Relaxed point defects in Ca4Bi2O (I4/mmm)

Each is one defect in a periodic cell, named by the atoms that it adds and removes. Nearby atoms may have rearranged, and its site needn't be the most stable one. Unless it was free, the lattice is the bulk crystal's, which may come from another functional.

One interstitial B atom (BBi14Ca28O7, charge -1, atomic moments summing to 1 μB), loosely relaxed in r2SCAN+rVV10:
50
Lattice="9.4293 -4.7146 0 2.3573 7.072 -8.2161 2.3573 7.072 8.2161" pbc="T T T"
Ca 7.045 4.727 -8.158
O 11.792 2.389 -8.001
Bi 4.715 4.72 -5.902
Bi 9.395 4.725 -5.852
Ca 7.048 2.364 -5.537
Ca 2.36 7.084 -5.548
Ca 7.068 7.073 -5.525
Ca 9.435 -0.323 -2.938
Ca 4.734 4.696 -2.657
Ca 9.486 4.703 -2.611
Ca 4.67 9.444 -2.609
Bi 7.084 2.296 -2.294
Bi 2.347 7.013 -2.308
Bi 7.089 7.078 -2.299
Bi 11.807 7.133 -2.308
Bi 2.454 2.32 -2.197
O 9.435 4.701 -0.091
O 4.718 9.438 -0.09
Ca 7.079 -0.012 0.05
Ca 9.434 2.309 -0.043
Ca 2.353 4.671 -0.012
O 4.737 4.705 0.014
Ca 7.088 4.7 -0.02
Ca 4.72 7.062 -0.025
Ca 9.431 7.078 -0.022
Ca 7.064 9.444 -0.01
O 9.414 9.441 0.044
Ca 11.788 9.468 -0.008
Ca 4.712 11.834 -0.045
Ca 9.426 -2.357 0.089
Ca 2.351 0.02 0.053
Ca 4.743 2.345 0.058
Ca 11.791 4.713 0.137
O 4.714 0.002 0.176
O 9.424 -0.033 0.223
Bi 2.375 6.94 2.234
Bi 11.772 7.191 2.23
Bi 7.067 2.369 2.324
Bi 7.068 7.067 2.286
Bi 2.39 2.364 2.369
Ca 9.425 -0.017 2.67
Ca 4.742 4.707 2.693
Ca 9.295 4.712 2.783
Ca 4.852 9.435 2.783
B 11.789 4.686 3.154
Ca 11.784 2.671 5.286
Ca 7.063 2.382 5.546
Ca 7.072 7.07 5.524
Bi 4.719 4.769 5.926
Bi 9.334 4.738 6.024

One interstitial B atom (BBi14Ca28O7, charge -3), loosely relaxed in r2SCAN+rVV10:
50
Lattice="9.4293 -4.7146 0 2.3573 7.072 -8.2161 2.3573 7.072 8.2161" pbc="T T T"
Bi 4.613 4.665 -5.958
Bi 9.389 4.704 -5.925
Ca 7.035 7.019 -5.594
Ca 6.858 2.417 -5.414
Ca 2.469 7.102 -5.443
Bi 9.35 0.742 -5.086
Ca 9.377 4.598 -2.715
Ca 4.664 4.669 -2.71
Ca 4.751 9.356 -2.717
Bi 11.784 7.026 -2.527
Bi 7.055 6.982 -2.395
Ca 9.407 -0.072 -2.318
Bi 2.332 2.305 -2.271
Bi 2.388 6.936 -2.291
Bi 6.939 2.322 -2.233
O 9.344 4.609 -0.391
O 4.798 9.336 -0.407
Ca 11.787 4.647 -0.237
Ca 9.532 6.944 -0.084
Ca 7.08 9.353 -0.095
O 9.425 9.369 -0.149
Ca 4.594 11.653 -0.09
Ca 9.355 -2.469 0.043
Ca 2.325 -0.098 -0.034
Ca 4.665 2.328 0.048
Ca 9.401 2.386 0.047
Ca 7.061 4.703 -0.008
Ca 4.715 7.081 0.003
Ca 9.467 11.697 -0.032
Ca 6.999 -0.003 0.056
O 9.395 -0.023 0.081
Ca 2.358 4.718 0.075
O 4.685 4.698 0.136
O 4.672 -0.054 0.154
Ca 11.761 9.13 0.175
B 11.786 6.428 1.265
Bi 7.098 7.069 2.248
Bi 2.329 2.332 2.296
Bi 7.064 2.394 2.33
Bi 11.779 2.355 2.321
Ca 9.377 -0.007 2.591
Ca 4.729 4.72 2.633
Ca 9.875 5.098 2.721
Ca 4.202 9.814 2.73
Ca 7.061 7.036 5.412
Ca 7.147 2.292 5.553
Ca 11.709 2.292 5.576
Bi 4.767 4.695 5.852
Bi 9.424 4.689 5.932
O 2.335 7.004 8.134

One interstitial B atom (BBi14Ca28O7, charge -2, atomic moments summing to 0.5 μB), relaxed in r2SCAN+rVV10:
50
Lattice="9.4293 -4.7146 0 2.3573 7.072 -8.2161 2.3573 7.072 8.2161" pbc="T T T"
Bi 4.577 4.68 -5.956
Bi 9.381 4.722 -5.919
Ca 7.038 7.032 -5.584
Ca 2.437 7.118 -5.491
Ca 6.815 2.483 -5.413
Bi 9.257 0.724 -5.138
Ca 9.378 4.642 -2.701
Ca 4.681 4.671 -2.696
Ca 4.759 9.366 -2.717
Bi 11.785 7.04 -2.507
Bi 7.069 6.992 -2.376
Ca 9.407 -0.086 -2.33
Bi 2.33 2.302 -2.286
Bi 2.371 6.917 -2.338
Bi 6.97 2.323 -2.235
O 4.765 9.341 -0.363
O 9.389 4.635 -0.331
Ca 11.792 4.6 -0.273
Ca 7.073 9.356 -0.086
O 9.421 9.375 -0.134
Ca 4.594 11.677 -0.099
Ca 9.36 -2.455 0.045
Ca 2.326 -0.082 -0.03
Ca 4.68 2.33 0.043
Ca 9.398 2.374 0.033
Ca 7.08 4.714 0.001
Ca 9.567 6.975 -0.032
Ca 4.727 7.06 -0.011
O 14.115 9.367 -0.033
Ca 9.448 11.71 -0.027
O 4.673 -0.047 0.141
Ca 7 -0.007 0.06
O 9.397 -0.028 0.057
Ca 2.363 4.704 0.059
O 4.696 4.694 0.101
Ca 11.761 9.194 0.161
B 11.836 6.399 1.295
Bi 2.331 2.333 2.295
Bi 7.081 2.403 2.327
Bi 2.353 7.048 2.304
Bi 7.104 7.071 2.259
Ca 9.379 -0.007 2.599
Ca 4.737 4.714 2.638
Ca 9.829 4.973 2.733
Ca 4.259 9.698 2.7
Ca 7.061 7.036 5.423
Ca 7.129 2.294 5.555
Ca 11.717 2.298 5.556
Bi 4.747 4.703 5.859
Bi 9.424 4.683 5.938

One interstitial B atom (BBi14Ca28O7, atomic moments summing to 0.5 μB), relaxed in r2SCAN+rVV10:
50
Lattice="9.4293 -4.7146 0 2.3573 7.072 -8.2161 2.3573 7.072 8.2161" pbc="T T T"
Ca 7.045 4.714 -8.169
O 11.784 2.365 -7.986
Bi 4.702 4.707 -5.912
Bi 9.398 4.671 -5.873
Ca 7.035 2.335 -5.579
Ca 2.379 7.062 -5.568
Ca 7.067 7.071 -5.565
Ca 9.428 -0.293 -2.934
Ca 4.733 4.704 -2.714
Ca 9.433 4.694 -2.69
Ca 4.721 9.451 -2.69
Bi 2.335 6.983 -2.372
Bi 7.081 7.067 -2.363
Bi 11.821 7.15 -2.372
Bi 7.07 2.276 -2.342
Bi 2.438 2.345 -2.214
O 9.426 4.7 -0.245
O 4.728 9.443 -0.247
Ca 9.416 2.332 -0.087
Ca 7.083 4.702 -0.071
Ca 11.794 4.714 -0.11
Ca 9.413 7.049 -0.086
Ca 4.734 7.087 -0.093
Ca 7.069 9.437 -0.066
Ca 4.738 11.813 -0.093
Ca 2.356 0.013 0.037
Ca 7.075 -0.014 0.036
Ca 4.745 2.352 0.048
Ca 2.355 4.704 -0.023
O 4.725 4.733 0.025
Ca 11.787 9.436 -0.021
Ca 9.427 -2.358 0.095
O 9.426 9.407 0.057
O 4.716 0 0.175
O 9.436 -0.012 0.241
Bi 11.803 2.458 2.192
Bi 11.777 6.972 2.191
Bi 2.385 2.41 2.34
Bi 7.082 2.377 2.298
Bi 7.068 7.069 2.256
Ca 9.408 0.005 2.646
Ca 4.749 4.738 2.643
Ca 9.254 4.715 2.82
Ca 4.894 9.433 2.81
B 11.792 4.707 3.393
Ca 11.785 2.637 5.291
Ca 7.07 2.365 5.494
Ca 7.074 7.07 5.485
Bi 4.737 4.784 5.876
Bi 9.36 4.724 6.013

One interstitial B atom (BBi14Ca28O7, charge +2, atomic moments summing to 0.6 μB), relaxed in r2SCAN+rVV10:
50
Lattice="9.4293 -4.7146 0 2.3573 7.072 -8.2161 2.3573 7.072 8.2161" pbc="T T T"
Bi 9.418 4.707 -5.987
Bi 4.759 4.749 -5.948
Ca 7.055 2.372 -5.548
Ca 2.383 7.082 -5.535
Ca 7.074 7.075 -5.455
Ca 9.421 4.714 -2.766
Ca 4.741 9.423 -2.763
Ca 9.426 0.164 -2.673
Ca 4.723 4.758 -2.744
Bi 2.229 2.368 -2.448
Bi 7.053 2.399 -2.355
Bi 11.786 7.018 -2.323
Bi 2.371 7.105 -2.305
Bi 7.073 7.066 -2.323
O 4.723 -0.003 -0.279
Ca 2.366 -0.021 -0.058
Ca 7.076 0.023 -0.061
O 9.469 9.431 -0.07
Ca 9.432 -2.361 -0.042
O 9.434 0.031 -0.027
Ca 4.72 2.355 -0.047
Ca 9.404 2.39 0.004
Ca 2.341 4.726 -0.039
O 4.674 4.716 -0.019
Ca 7.045 4.724 -0.043
Ca 11.789 4.72 -0.006
Ca 4.725 7.084 -0.014
Ca 9.421 7.063 -0.025
Ca 7.099 9.42 -0.043
Ca 11.801 9.404 -0.043
Ca 4.742 11.754 0.004
O 9.415 4.721 0.073
O 4.733 9.429 0.074
Bi 2.359 2.361 2.238
Bi 7.031 2.332 2.272
Bi 7.067 7.081 2.282
Bi 11.773 2.446 2.409
Bi 11.792 7.036 2.358
Ca 9.326 4.736 2.56
Ca 4.801 9.444 2.576
Ca 9.387 -0.012 2.662
Ca 4.732 4.703 2.66
B 11.775 4.659 4.176
Ca 7.079 2.303 5.482
Ca 7.077 7.08 5.496
Ca 2.381 6.859 5.597
Bi 9.596 4.683 5.753
Bi 4.759 4.666 5.857
O 2.364 7.036 8.141
Ca 7.073 4.712 8.158
